Relaxed point defects in Zr2N2S (P-3m1)

Each is one defect in a periodic cell, named by the atoms that it adds and removes. Nearby atoms may have rearranged, and its site needn't be the most stable one. Unless it was free, the lattice is the bulk crystal's, which may come from another functional.

N in place of one Zr atom (N25S12Zr23, charge -3), loosely relaxed in r2SCAN+rVV10:
60
Lattice="7.2191 0 -6.4213 -3.6096 6.2519 -6.4213 3.6096 6.2519 6.4213" pbc="T T T"
N 3.625 8.422 -8.933
N 1.841 5.116 -8.765
N 5.431 5.2 -8.784
Zr 1.786 7.246 -8.45
Zr 5.429 7.313 -8.494
Zr 3.656 4.129 -8.328
S 5.369 3.14 -6.473
S 0.05 6.232 -6.49
S 3.62 6.297 -6.512
S 5.421 9.341 -6.451
S 7.232 6.211 -6.394
Zr -1.785 5.222 -4.551
Zr -0.001 8.335 -4.562
Zr 3.622 8.311 -4.563
Zr 5.442 11.406 -4.551
Zr 3.672 2.06 -4.527
Zr 1.791 5.21 -4.539
Zr 5.419 5.15 -4.507
Zr 7.246 8.29 -4.523
N 5.198 0.822 -4.071
N 0.012 4.14 -4.088
N 3.579 4.203 -4.101
N -1.604 7.201 -4.111
N 1.823 7.288 -4.113
N 5.412 7.258 -4.114
N 3.613 10.376 -4.109
N 7.268 10.356 -4.09
N 7.286 4.067 -4.044
N 6.525 3.022 -3.471
N 3.604 2.099 -2.358
N 1.781 5.23 -2.363
N 3.613 8.318 -2.376
N 7.229 8.286 -2.362
N 1.861 11.468 -2.362
N 0.01 2.079 -2.345
N 9.069 5.201 -2.313
N 5.363 5.265 -2.341
N 0.043 8.363 -2.348
Zr 1.812 1.052 -1.878
Zr 0.002 4.154 -1.879
Zr 3.599 4.169 -1.908
Zr 1.811 7.297 -1.921
Zr 5.414 7.289 -1.916
Zr 9.055 7.28 -1.871
Zr 0.036 10.449 -1.881
Zr 3.639 10.395 -1.923
Zr 7.21 4.224 -1.821
S 1.883 3.155 -0.064
S 5.43 3.124 -0.032
S 3.61 6.26 -0.005
S 7.194 6.255 -0.03
S 1.836 9.344 -0.021
S 5.407 9.36 -0.013
S 0.033 12.441 -0.04
Zr 1.802 5.138 1.934
Zr 5.443 5.219 1.905
Zr 3.622 8.316 1.898
N 3.643 4.196 2.348
N 5.419 7.298 2.342
N 1.829 7.265 2.353

N in place of one Zr atom (N25S12Zr23, charge -5), loosely relaxed in r2SCAN+rVV10:
60
Lattice="7.2191 0 -6.4213 -3.6096 6.2519 -6.4213 3.6096 6.2519 6.4213" pbc="T T T"
N 1.863 5.157 -8.771
N 5.433 5.173 -8.762
Zr 1.927 7.325 -8.522
N 3.774 8.219 -8.506
Zr 5.499 7.279 -8.368
Zr 3.658 4.131 -8.327
S 5.364 3.122 -6.539
S 0.05 6.252 -6.486
S 3.604 6.195 -6.368
S 7.223 6.243 -6.41
S 5.479 9.375 -6.399
Zr 3.621 8.346 -4.557
Zr 5.455 11.41 -4.557
Zr 3.756 2.108 -4.54
Zr -1.777 5.243 -4.533
Zr 1.76 5.238 -4.527
Zr 5.35 5.193 -4.543
Zr 7.239 8.316 -4.516
Zr -0.004 8.356 -4.536
N 5.274 0.832 -4.129
N -0.007 4.125 -4.08
N 7.165 4.058 -4.106
N 3.476 4.209 -4.088
N -1.559 7.192 -4.06
N 1.82 7.32 -4.097
N 5.401 7.35 -4.091
N 3.608 10.418 -4.104
N 7.282 10.376 -4.079
N 6.044 3.361 -3.718
N 0.023 2.051 -2.357
N 3.665 2.112 -2.374
N 7.25 8.305 -2.365
N 3.598 8.368 -2.368
N 1.855 11.491 -2.375
N 8.99 5.158 -2.335
N 1.748 5.26 -2.344
N 5.304 5.345 -2.31
N 0.084 8.421 -2.334
Zr 1.858 1.069 -1.909
Zr -0.005 4.134 -1.887
Zr 7.126 4.058 -1.937
Zr 3.592 4.187 -1.942
Zr 9.034 7.246 -1.896
Zr 1.815 7.329 -1.916
Zr 5.411 7.327 -1.912
Zr 3.656 10.445 -1.928
Zr 0.007 10.478 -1.908
S 1.881 3.154 -0.078
S 7.197 6.228 -0.057
S 0.04 12.451 -0.067
S 5.409 3.162 0
S 3.579 6.285 0.008
S 1.847 9.37 -0.007
S 5.398 9.372 -0.023
Zr 1.697 5.114 1.933
Zr 5.428 5.242 1.89
Zr 3.632 8.303 1.899
N 3.609 4.23 2.338
N 1.824 7.252 2.349
N 5.464 7.326 2.322

N in place of one Zr atom (N25S12Zr23, charge -2, atomic moments summing to 0.7 μB), loosely relaxed in r2SCAN+rVV10:
60
Lattice="7.2191 0 -6.4213 -3.6096 6.2519 -6.4213 3.6096 6.2519 6.4213" pbc="T T T"
N 3.544 8.481 -8.981
N 1.832 5.105 -8.753
N 5.426 5.21 -8.781
Zr 5.423 7.318 -8.492
Zr 1.747 7.218 -8.415
Zr 3.652 4.127 -8.325
S 5.367 3.142 -6.478
S 0.028 6.231 -6.475
S 3.615 6.308 -6.527
S 5.407 9.329 -6.467
Zr -0.016 8.336 -4.555
Zr 3.615 8.301 -4.556
Zr 3.669 2.068 -4.511
Zr 5.425 5.134 -4.526
Zr -1.798 5.229 -4.545
Zr 1.79 5.213 -4.536
Zr 7.246 8.289 -4.525
Zr 5.434 11.408 -4.536
N 0.008 4.152 -4.087
N 3.589 4.215 -4.093
N -1.648 7.222 -4.099
N 5.411 7.236 -4.114
N 1.809 7.289 -4.11
N 3.615 10.366 -4.099
N 7.259 10.353 -4.09
N 5.193 0.826 -4.039
N 7.326 4.051 -4.031
N 6.606 2.964 -3.64
N 1.786 5.226 -2.361
N 5.44 5.207 -2.353
N 3.618 8.301 -2.373
N 7.223 8.28 -2.364
N 1.854 11.462 -2.353
N 0.017 2.087 -2.345
N 3.599 2.114 -2.342
N 9.045 5.221 -2.332
N 0.031 8.361 -2.348
Zr 1.806 1.051 -1.87
Zr -0.001 4.161 -1.881
Zr 3.597 4.172 -1.894
Zr 1.805 7.293 -1.92
Zr 5.419 7.275 -1.924
Zr 9.062 7.301 -1.871
Zr 0.032 10.449 -1.877
Zr 3.633 10.379 -1.912
Zr 7.246 4.264 -1.773
S 1.878 3.169 -0.052
S 5.444 3.125 -0.027
S 0.014 6.215 0.021
S 3.631 6.253 -0.011
S 7.208 6.255 -0.022
S 1.826 9.341 -0.024
S 5.412 9.349 -0.008
S 0.014 12.438 -0.043
Zr 1.852 5.166 1.907
Zr 5.454 5.215 1.914
Zr 3.634 8.33 1.898
N 1.84 7.273 2.346
N 5.427 7.296 2.349
N 3.644 4.199 2.351

N in place of one Zr atom (N25S12Zr23, charge -4, atomic moments summing to 0.7 μB), loosely relaxed in r2SCAN+rVV10:
60
Lattice="7.2191 0 -6.4213 -3.6096 6.2519 -6.4213 3.6096 6.2519 6.4213" pbc="T T T"
N 1.858 5.161 -8.768
N 5.42 5.169 -8.763
Zr 1.892 7.303 -8.473
N 3.748 8.207 -8.507
Zr 5.489 7.277 -8.376
Zr 3.649 4.123 -8.329
S 5.35 3.126 -6.525
S 0.044 6.25 -6.483
S 3.585 6.202 -6.375
S 5.472 9.385 -6.397
Zr 5.323 5.203 -4.611
Zr 3.623 8.344 -4.553
Zr 3.704 2.101 -4.524
Zr -1.784 5.24 -4.531
Zr 1.758 5.241 -4.528
Zr 7.236 8.324 -4.526
Zr -0.008 8.353 -4.533
Zr 5.451 11.45 -4.547
N 5.28 0.891 -4.098
N -0.005 4.128 -4.081
N 7.198 4.084 -4.126
N 3.487 4.208 -4.091
N -1.565 7.188 -4.06
N 1.819 7.324 -4.097
N 5.409 7.314 -4.101
N 3.621 10.415 -4.097
N 7.262 10.376 -4.081
N 6.121 3.408 -3.742
N 0.017 2.055 -2.352
N 3.64 2.13 -2.357
N 8.983 5.172 -2.35
N 5.364 5.269 -2.353
N 7.234 8.288 -2.371
N 3.616 8.351 -2.371
N 1.854 11.483 -2.366
N 1.748 5.259 -2.348
N 0.075 8.426 -2.339
Zr 1.847 1.065 -1.892
Zr 7.175 4.028 -1.897
Zr -0.012 4.137 -1.887
Zr 3.579 4.196 -1.929
Zr 1.814 7.332 -1.921
Zr 5.416 7.286 -1.925
Zr 9.031 7.252 -1.891
Zr 3.655 10.434 -1.923
Zr 0.013 10.475 -1.898
S 1.868 3.164 -0.061
S 0.031 12.456 -0.063
S 5.413 3.159 0.002
S 7.201 6.22 -0.047
S 0.007 6.251 -0.004
S 3.596 6.276 -0.006
S 1.843 9.366 -0.008
S 5.398 9.355 -0.026
Zr 1.767 5.143 1.917
Zr 5.446 5.24 1.895
Zr 3.628 8.314 1.899
N 3.619 4.24 2.337
N 1.826 7.254 2.343
N 5.449 7.318 2.332

S in place of one Zr atom (N24S13Zr23, charge +2), loosely relaxed in r2SCAN+rVV10:
60
Lattice="7.2191 0 -6.4213 -3.6096 6.2519 -6.4213 3.6096 6.2519 6.4213" pbc="T T T"
N 1.8 5.307 -8.804
N 5.417 5.305 -8.832
N 3.615 8.337 -8.591
Zr 3.622 4.168 -8.317
Zr 1.765 7.279 -8.159
Zr 5.452 7.263 -8.155
S 5.347 3.182 -6.537
S 3.602 6.234 -6.385
S 7.217 6.172 -6.383
S -0.069 6.292 -6.378
S 1.796 9.39 -6.385
S 5.43 9.38 -6.387
Zr 3.686 2.138 -4.559
Zr -1.886 5.247 -4.563
Zr 5.413 5.116 -4.546
Zr 1.762 5.228 -4.537
Zr 3.611 8.335 -4.528
Zr 7.228 8.287 -4.537
Zr -0.077 8.386 -4.543
Zr 5.501 11.506 -4.539
N 5.845 1.294 -4.064
N 7.225 3.674 -4.07
N -0.062 4.185 -4.119
N 3.607 4.166 -4.088
N 5.409 7.227 -4.103
N 1.752 7.329 -4.104
N -2.236 7.54 -4.071
N 3.673 10.447 -4.104
N 7.223 10.414 -4.088
S 7.223 2.087 -3.792
N 3.691 2.034 -2.408
N 0.002 2.082 -2.402
N 1.799 5.217 -2.387
N 5.499 5.169 -2.383
N 8.944 5.163 -2.413
N -0.077 8.283 -2.385
N 3.609 8.338 -2.38
N 7.218 8.33 -2.384
N 1.816 11.463 -2.385
Zr 1.802 1.056 -1.93
Zr -0.011 4.154 -1.932
Zr 3.605 4.16 -1.897
Zr 1.799 7.293 -1.941
Zr 5.418 7.29 -1.94
Zr 9.042 7.289 -1.931
Zr -0.005 10.43 -1.898
Zr 3.617 10.425 -1.939
Zr 7.229 4.214 -1.739
S 1.891 3.159 -0.117
S -0.016 12.412 -0.116
S 3.634 6.239 -0.039
S 7.294 6.289 0.042
S 1.782 9.365 -0.04
S 5.414 9.401 -0.041
Zr 1.82 5.122 1.856
Zr 5.454 5.24 1.887
Zr 3.614 8.335 1.853
N 3.614 4.17 2.333
N 1.818 7.228 2.302
N 5.466 7.337 2.303

S in place of one Zr atom (N24S13Zr23, charge -2), loosely relaxed in r2SCAN+rVV10:
60
Lattice="7.2191 0 -6.4213 -3.6096 6.2519 -6.4213 3.6096 6.2519 6.4213" pbc="T T T"
S 3.381 7.595 -10.521
N 3.586 8.2 -8.888
N 1.817 5.236 -8.779
N 5.387 5.19 -8.752
Zr 5.516 7.275 -8.357
Zr 3.612 4.14 -8.31
Zr 1.715 7.278 -8.236
S 5.322 3.153 -6.472
S 0.004 6.243 -6.451
S 5.384 9.35 -6.493
S 3.585 6.26 -6.434
Zr 3.555 2.145 -4.551
Zr 1.765 5.238 -4.512
Zr 5.409 5.178 -4.541
Zr -1.837 5.256 -4.497
Zr 3.638 8.349 -4.549
Zr 7.207 8.304 -4.53
Zr 0.049 8.374 -4.53
Zr 5.475 11.489 -4.521
N 5.319 1.122 -4.064
N -0.03 4.171 -4.07
N 3.542 4.176 -4.074
N 7.195 4.323 -4.075
N 1.848 7.316 -4.093
N 5.4 7.273 -4.1
N 3.646 10.44 -4.108
N 7.204 10.35 -4.087
N -1.508 7.225 -4.013
N 3.573 2.079 -2.351
N 1.763 5.242 -2.352
N 9.022 5.208 -2.355
N 7.193 8.297 -2.354
N 3.631 8.364 -2.367
N 1.85 11.485 -2.371
N -0.026 2.091 -2.345
N 5.359 5.201 -2.343
N 0.089 8.405 -2.326
Zr 7.203 4.175 -2.032
Zr 1.771 1.06 -1.877
Zr -0.022 4.153 -1.868
Zr 3.55 4.167 -1.886
Zr 1.831 7.32 -1.905
Zr 5.399 7.272 -1.914
Zr 9.014 7.288 -1.885
Zr 3.623 10.435 -1.926
Zr 0.017 10.461 -1.913
S 5.459 3.125 -0.054
S 0 12.416 -0.105
S 1.851 3.155 -0.047
S 0.003 6.269 -0.042
S 3.614 6.277 -0.023
S 7.213 6.257 -0.007
S 1.826 9.391 -0.005
S 5.377 9.39 -0.012
Zr 1.775 5.188 1.88
Zr 5.43 5.243 1.891
Zr 3.575 8.349 1.898
N 3.64 4.222 2.326
N 1.794 7.291 2.337
N 5.378 7.32 2.338

S in place of one Zr atom (N24S13Zr23, charge -4), loosely relaxed in r2SCAN+rVV10:
60
Lattice="7.2191 0 -6.4213 -3.6096 6.2519 -6.4213 3.6096 6.2519 6.4213" pbc="T T T"
S 3.333 7.256 -10.554
N 1.846 5.165 -8.798
N 5.397 5.199 -8.762
Zr 1.92 7.33 -8.377
Zr 5.378 7.35 -8.395
N 3.659 8.555 -8.353
Zr 3.636 4.129 -8.332
S 5.343 3.142 -6.465
S 0.051 6.262 -6.483
S 3.581 6.232 -6.432
S 5.508 9.399 -6.353
Zr 3.613 8.353 -4.568
Zr 5.516 11.406 -4.57
Zr 3.561 2.128 -4.538
Zr -1.823 5.236 -4.521
Zr 1.76 5.238 -4.526
Zr 5.4 5.183 -4.53
Zr 7.211 8.281 -4.525
Zr 0.008 8.371 -4.541
N 5.229 1.003 -4.128
N -0.02 4.169 -4.084
N 3.52 4.173 -4.084
N 7.18 4.403 -4.051
N -1.578 7.22 -4.059
N 1.818 7.312 -4.098
N 5.378 7.28 -4.101
N 7.277 10.305 -4.086
N 3.636 10.42 -4.118
N -0.002 2.108 -2.353
N 3.614 2.091 -2.357
N 9.06 5.227 -2.351
N 1.75 5.25 -2.356
N 7.196 8.275 -2.352
N 3.605 8.358 -2.381
N 1.876 11.48 -2.401
N 5.286 5.226 -2.342
N 0.031 8.388 -2.343
Zr 1.812 1.055 -1.9
Zr -0.034 4.173 -1.875
Zr 3.537 4.162 -1.892
Zr 7.194 4.261 -1.926
Zr 1.789 7.326 -1.92
Zr 5.375 7.276 -1.925
Zr 9.045 7.287 -1.89
Zr 3.649 10.441 -1.946
Zr 0.026 10.463 -1.943
S 0.061 12.378 -0.221
S -0.027 6.291 -0.055
S 1.818 3.161 -0.045
S 5.356 3.172 0.037
S 3.587 6.293 -0.015
S 7.193 6.263 -0.034
S 1.848 9.38 -0.028
S 5.38 9.373 -0.016
Zr 1.755 5.192 1.893
Zr 5.433 5.217 1.877
Zr 3.589 8.349 1.892
N 3.628 4.221 2.327
N 1.817 7.296 2.338
N 5.381 7.312 2.326

S in place of one Zr atom (N24S13Zr23, charge +1, atomic moments summing to 0.6 μB), loosely relaxed in r2SCAN+rVV10:
60
Lattice="7.2191 0 -6.4213 -3.6096 6.2519 -6.4213 3.6096 6.2519 6.4213" pbc="T T T"
N 1.793 5.291 -8.802
N 5.419 5.279 -8.818
N 3.617 8.342 -8.645
Zr 3.623 4.169 -8.322
Zr 1.765 7.276 -8.186
Zr 5.456 7.262 -8.19
S 5.346 3.179 -6.535
S 3.605 6.242 -6.403
S 7.217 6.182 -6.39
S -0.058 6.285 -6.388
S 1.801 9.384 -6.399
S 5.423 9.375 -6.402
Zr 3.688 2.122 -4.549
Zr 5.435 5.126 -4.528
Zr 1.77 5.223 -4.531
Zr -1.863 5.259 -4.546
Zr 3.61 8.338 -4.529
Zr 7.227 8.298 -4.533
Zr -0.081 8.366 -4.533
Zr 5.49 11.515 -4.534
N 5.802 1.264 -4.062
N 7.223 3.742 -4.057
N -0.056 4.177 -4.109
N 3.606 4.165 -4.09
N 5.401 7.234 -4.101
N 1.763 7.324 -4.103
N -2.175 7.508 -4.056
N 3.663 10.445 -4.104
N 7.222 10.415 -4.091
S 7.224 2.086 -3.855
N 3.677 2.035 -2.404
N 0.004 2.079 -2.395
N 1.802 5.216 -2.378
N 5.477 5.185 -2.368
N 8.961 5.181 -2.399
N -0.052 8.296 -2.372
N 3.607 8.339 -2.377
N 7.211 8.328 -2.378
N 1.814 11.459 -2.385
Zr 1.798 1.052 -1.924
Zr -0.008 4.149 -1.923
Zr 3.607 4.155 -1.901
Zr 1.802 7.291 -1.936
Zr 5.412 7.294 -1.936
Zr 9.04 7.297 -1.922
Zr -0.008 10.428 -1.897
Zr 3.612 10.423 -1.935
Zr 7.227 4.221 -1.769
S 1.886 3.156 -0.112
S -0.01 12.416 -0.112
S 3.626 6.242 -0.029
S 7.285 6.288 0.036
S 1.789 9.367 -0.036
S 5.411 9.398 -0.034
Zr 1.799 5.132 1.871
Zr 5.442 5.232 1.887
Zr 3.614 8.334 1.857
N 3.61 4.168 2.33
N 1.816 7.243 2.309
N 5.461 7.326 2.309

S in place of one Zr atom (N24S13Zr23, charge -1, atomic moments summing to 0.8 μB), loosely relaxed in r2SCAN+rVV10:
60
Lattice="7.2191 0 -6.4213 -3.6096 6.2519 -6.4213 3.6096 6.2519 6.4213" pbc="T T T"
N 3.585 8.28 -8.924
N 1.796 5.235 -8.805
N 5.398 5.159 -8.764
Zr 5.494 7.251 -8.366
Zr 3.608 4.139 -8.316
Zr 1.733 7.254 -8.219
S 5.324 3.158 -6.471
S 3.592 6.268 -6.458
S 5.373 9.343 -6.488
S 0.006 6.23 -6.448
Zr 3.613 8.335 -4.551
Zr 5.438 11.426 -4.555
Zr 3.58 2.127 -4.546
Zr -1.799 5.202 -4.519
Zr 1.779 5.22 -4.512
Zr 5.415 5.197 -4.532
Zr 0 8.347 -4.529
Zr 7.212 8.308 -4.53
N 5.435 1.079 -4.057
S 6.933 1.761 -4.143
N -0.002 4.149 -4.071
N 3.562 4.159 -4.078
N 1.817 7.3 -4.098
N 5.394 7.287 -4.101
N 3.629 10.421 -4.112
N 7.192 10.381 -4.094
N 7.2 4.347 -4.044
N -1.603 7.185 -4.029
N 3.618 2.053 -2.368
N 1.782 5.229 -2.351
N 7.198 8.307 -2.36
N 3.61 8.352 -2.369
N 1.835 11.476 -2.368
N -0.006 2.076 -2.344
N 5.357 5.22 -2.334
N 9.039 5.226 -2.341
N 0.045 8.373 -2.337
Zr 7.21 4.227 -1.974
Zr 1.786 1.049 -1.875
Zr -0.006 4.14 -1.864
Zr 3.567 4.157 -1.885
Zr 1.812 7.306 -1.909
Zr 5.391 7.289 -1.913
Zr 9.026 7.299 -1.878
Zr 0.009 10.445 -1.898
Zr 3.607 10.422 -1.924
S 0.012 12.416 -0.057
S 1.858 3.145 -0.047
S 5.449 3.12 -0.046
S -0.003 6.262 -0.041
S 3.614 6.269 -0.01
S 7.22 6.261 0.004
S 1.82 9.372 -0.01
S 5.388 9.385 -0.019
Zr 1.787 5.201 1.892
Zr 5.414 5.226 1.89
Zr 3.597 8.333 1.894
N 3.63 4.194 2.336
N 1.8 7.3 2.341
N 5.409 7.312 2.338

S in place of one Zr atom (N24S13Zr23, charge -3, atomic moments summing to 0.7 μB), loosely relaxed in r2SCAN+rVV10:
60
Lattice="7.2191 0 -6.4213 -3.6096 6.2519 -6.4213 3.6096 6.2519 6.4213" pbc="T T T"
S 3.344 7.402 -10.651
N 1.838 5.212 -8.795
N 5.386 5.198 -8.757
N 3.627 8.411 -8.543
Zr 5.436 7.315 -8.379
Zr 3.621 4.132 -8.321
Zr 1.837 7.309 -8.31
S 5.332 3.149 -6.472
S 0.041 6.257 -6.473
S 3.582 6.236 -6.423
S 5.449 9.389 -6.398
Zr 3.553 2.138 -4.551
Zr 3.622 8.349 -4.554
Zr -1.827 5.241 -4.506
Zr 1.763 5.237 -4.517
Zr 5.404 5.18 -4.53
Zr 7.208 8.29 -4.527
Zr 0.026 8.371 -4.537
Zr 5.494 11.439 -4.549
N 5.279 1.078 -4.118
N -0.025 4.17 -4.076
N 3.53 4.173 -4.077
N 7.185 4.366 -4.054
N 1.83 7.312 -4.091
N 5.387 7.276 -4.096
N 7.24 10.327 -4.086
N 3.643 10.431 -4.108
N -1.547 7.217 -4.047
N 3.606 2.083 -2.357
N 1.755 5.248 -2.351
N 7.194 8.286 -2.353
N 3.615 8.362 -2.371
N 1.866 11.481 -2.386
N -0.012 2.1 -2.348
N 5.316 5.213 -2.338
N 9.047 5.213 -2.35
N 0.051 8.392 -2.335
Zr 7.198 4.215 -1.966
Zr 1.801 1.059 -1.892
Zr -0.029 4.166 -1.871
Zr 3.543 4.162 -1.889
Zr 1.804 7.325 -1.91
Zr 5.384 7.274 -1.918
Zr 9.029 7.284 -1.889
Zr 3.639 10.441 -1.935
Zr 0.026 10.456 -1.934
S 0.039 12.386 -0.177
S 1.833 3.157 -0.048
S 5.403 3.155 0.006
S -0.017 6.282 -0.047
S 3.598 6.286 -0.015
S 7.206 6.256 -0.025
S 1.838 9.385 -0.017
S 5.378 9.381 -0.014
Zr 1.76 5.187 1.891
Zr 5.433 5.226 1.883
Zr 3.581 8.349 1.897
N 3.634 4.221 2.325
N 1.806 7.292 2.339
N 5.378 7.314 2.332

Zr in place of one N atom (N23S12Zr25, charge +1), loosely relaxed in r2SCAN+rVV10:
60
Lattice="7.2191 0 -6.4213 -3.6096 6.2519 -6.4213 3.6096 6.2519 6.4213" pbc="T T T"
N 5.44 5.043 -8.785
N 1.696 5.106 -8.774
Zr 3.621 8.325 -8.607
Zr 3.565 4.18 -8.344
Zr 5.862 6.993 -8.138
Zr 1.324 7.06 -8.13
S 3.587 6.353 -6.648
S 5.328 9.304 -6.644
S 1.799 3.148 -6.423
S 5.352 3.184 -6.443
S 7.194 12.42 -6.447
S -0.219 6.236 -6.278
Zr 7.225 2.083 -5.027
Zr 1.803 5.203 -4.56
Zr 3.612 8.333 -4.609
Zr 7.222 8.329 -4.563
Zr 3.647 2.122 -4.463
Zr -1.858 5.223 -4.468
Zr 5.497 5.174 -4.458
Zr -0.06 8.287 -4.466
Zr 5.404 11.538 -4.46
N 1.821 7.277 -4.161
N 5.409 7.308 -4.16
N 3.591 10.408 -4.157
N 0.011 4.17 -4.112
N 3.662 4.214 -4.112
N 7.15 10.433 -4.117
N 5.644 1.196 -3.813
N 7.246 3.888 -3.808
N -2.046 7.409 -3.82
N -0.001 2.092 -2.378
N 3.452 2.136 -2.362
N 1.846 5.187 -2.384
N 9.151 5.334 -2.36
N 5.38 5.351 -2.352
N 0.156 8.297 -2.355
N 3.61 8.33 -2.414
N 7.206 8.373 -2.386
N 1.772 11.435 -2.381
Zr 1.728 1.001 -1.946
Zr 0.07 4.132 -1.944
Zr 3.645 4.195 -1.92
Zr 1.891 7.247 -1.937
Zr 5.407 7.392 -1.929
Zr 9.027 7.375 -1.946
Zr -0.004 10.368 -1.924
Zr 3.524 10.361 -1.935
Zr 7.259 4.703 -1.707
S 5.52 3.088 -0.228
S 1.885 3.147 -0.022
S 3.631 6.241 -0.001
S 1.781 9.366 0
S 0.119 6.072 0.15
S 7.309 6.446 0.152
Zr 3.61 8.338 1.846
Zr 5.414 5.214 1.861
Zr 1.819 5.158 1.956
N 3.625 4.103 2.309
N 1.803 7.308 2.31
N 5.406 7.277 2.313

Zr in place of one N atom (N23S12Zr25, charge +3, atomic moments summing to 1.5 μB), loosely relaxed in r2SCAN+rVV10:
60
Lattice="7.2191 0 -6.4213 -3.6096 6.2519 -6.4213 3.6096 6.2519 6.4213" pbc="T T T"
N 1.67 5.127 -8.763
N 5.464 5.056 -8.774
Zr 3.611 8.336 -8.73
Zr 3.562 4.185 -8.331
Zr 5.856 6.985 -8.106
Zr 1.318 7.061 -8.114
S 3.58 6.379 -6.681
S 5.315 9.291 -6.677
S 1.807 3.158 -6.423
S 5.344 3.198 -6.448
S 7.189 12.408 -6.449
S -0.222 6.228 -6.289
Zr 7.216 2.083 -5.082
Zr 1.8 5.202 -4.551
Zr 3.611 8.333 -4.605
Zr 7.23 8.333 -4.551
Zr 3.644 2.135 -4.465
Zr -1.862 5.213 -4.467
Zr 5.4 11.547 -4.45
Zr 5.503 5.175 -4.445
Zr -0.071 8.276 -4.446
N 1.816 7.282 -4.165
N 5.415 7.308 -4.167
N 3.594 10.412 -4.168
N 0.008 4.164 -4.111
N 3.672 4.226 -4.096
N 7.141 10.442 -4.1
N 5.652 1.209 -3.806
N 7.245 3.879 -3.802
N -2.069 7.414 -3.801
N 0.002 2.084 -2.386
N 3.455 2.118 -2.357
N 1.837 5.194 -2.383
N 3.609 8.334 -2.416
N 7.214 8.37 -2.385
N 1.775 11.437 -2.381
N 9.128 5.331 -2.35
N 5.411 5.368 -2.335
N 0.141 8.259 -2.333
Zr 1.713 1.002 -1.948
Zr 0.077 4.105 -1.945
Zr 3.649 4.198 -1.908
Zr 1.911 7.244 -1.922
Zr 5.4 7.41 -1.921
Zr 9.039 7.391 -1.945
Zr 3.514 10.348 -1.924
Zr 0.003 10.365 -1.907
Zr 7.264 4.702 -1.684
S 5.536 3.079 -0.257
S 1.902 3.146 -0.023
S 3.635 6.228 0.001
S 1.774 9.368 0.001
S 0.132 6.071 0.13
S 7.31 6.457 0.132
Zr 3.612 8.334 1.828
Zr 5.41 5.215 1.869
Zr 1.832 5.155 1.958
N 3.627 4.085 2.329
N 1.803 7.297 2.31
N 5.415 7.28 2.31

Zr in place of one N atom (N23S12Zr25, charge +5, atomic moments summing to 1.5 μB), loosely relaxed in r2SCAN+rVV10:
60
Lattice="7.2191 0 -6.4213 -3.6096 6.2519 -6.4213 3.6096 6.2519 6.4213" pbc="T T T"
N 5.089 7.409 -10.178
Zr 3.648 8.384 -8.921
N 5.475 5.086 -8.757
N 1.663 5.168 -8.755
Zr 3.55 4.192 -8.329
Zr 1.329 7.097 -8.089
Zr 5.868 6.951 -7.956
S 3.582 6.386 -6.689
S 5.291 9.263 -6.734
S 5.33 3.226 -6.461
S 1.814 3.169 -6.423
S 7.187 12.384 -6.447
S -0.228 6.232 -6.293
Zr 7.151 2.06 -5.262
Zr 1.798 5.204 -4.557
Zr 3.61 8.337 -4.593
Zr 3.624 2.155 -4.463
Zr -1.864 5.207 -4.456
Zr 7.238 8.344 -4.543
Zr 5.498 5.19 -4.427
Zr -0.081 8.246 -4.412
Zr 5.391 11.56 -4.428
N 1.81 7.287 -4.159
N 5.425 7.32 -4.171
N 3.603 10.417 -4.17
N 0.006 4.163 -4.116
N 3.681 4.239 -4.093
N 7.129 10.46 -4.098
N 5.663 1.25 -3.828
N 7.226 3.849 -3.802
N 0.003 2.074 -2.386
N 3.459 2.123 -2.356
N 1.844 5.189 -2.378
N 3.614 8.342 -2.409
N 7.225 8.39 -2.383
N 1.767 11.427 -2.385
N 9.127 5.31 -2.338
N 5.438 5.376 -2.326
N 0.102 8.194 -2.305
Zr 1.722 0.994 -1.964
Zr 0.087 4.097 -1.972
Zr 9.035 7.384 -1.97
Zr 3.654 4.216 -1.902
Zr 1.925 7.241 -1.916
Zr 5.406 7.424 -1.916
Zr 0.02 10.338 -1.9
Zr 3.518 10.357 -1.912
Zr 7.273 4.733 -1.606
S 5.571 3.075 -0.292
S 1.9 3.124 0
S 3.637 6.209 0.008
S 1.764 9.364 0.002
S 0.168 6.048 0.134
S 7.317 6.486 0.135
Zr 3.611 8.325 1.818
Zr 5.408 5.206 1.873
Zr 1.85 5.138 1.977
N 3.627 4.044 2.341
N 1.798 7.277 2.305
N 5.416 7.276 2.305

Zr in place of one N atom (N23S12Zr25, charge +7), loosely relaxed in r2SCAN+rVV10:
60
Lattice="7.2191 0 -6.4213 -3.6096 6.2519 -6.4213 3.6096 6.2519 6.4213" pbc="T T T"
Zr 3.603 8.351 -9.164
N 5.454 5.11 -8.749
N 1.629 5.227 -8.722
Zr 3.527 4.203 -8.316
Zr 5.835 6.958 -7.916
Zr 1.3 7.083 -7.908
S 3.566 6.41 -6.7
S 5.271 9.248 -6.729
S 7.16 12.363 -6.453
S 1.822 3.18 -6.421
S 5.331 3.238 -6.449
S -0.27 6.198 -6.306
Zr 7.23 2.075 -5.471
Zr 3.609 8.332 -4.58
Zr 1.817 5.192 -4.535
Zr 7.233 8.349 -4.53
Zr 3.64 2.168 -4.437
Zr -1.895 5.19 -4.444
Zr 5.534 5.19 -4.401
Zr -0.081 8.243 -4.392
Zr 5.375 11.575 -4.394
N 1.798 7.279 -4.163
N 5.427 7.304 -4.168
N 3.599 10.423 -4.17
N -0.004 4.182 -4.123
N 3.721 4.243 -4.077
N 7.094 10.469 -4.082
N 5.681 1.271 -3.821
N 7.283 3.823 -3.83
N -2.144 7.41 -3.817
N 0.003 2.088 -2.368
N 1.87 5.175 -2.378
N 3.607 8.332 -2.409
N 7.221 8.402 -2.377
N 1.747 11.425 -2.381
N 3.505 2.091 -2.327
N 9.083 5.292 -2.327
N 5.521 5.351 -2.303
N 0.065 8.176 -2.298
Zr 1.719 0.992 -2.001
Zr 0.084 4.12 -1.999
Zr 9.029 7.392 -1.996
Zr 3.689 4.22 -1.895
Zr 1.915 7.231 -1.911
Zr 5.407 7.423 -1.913
Zr 0.006 10.326 -1.895
Zr 3.499 10.344 -1.914
Zr 7.296 4.711 -1.483
S 5.594 3.066 -0.302
S 1.961 3.145 -0.025
S 3.652 6.209 0.005
S 1.745 9.363 0.005
S 0.174 6.051 0.112
S 7.31 6.51 0.117
Zr 3.612 8.335 1.807
Zr 5.396 5.208 1.89
Zr 1.864 5.143 1.978
N 3.628 4.036 2.345
N 1.802 7.279 2.302
N 5.427 7.292 2.299
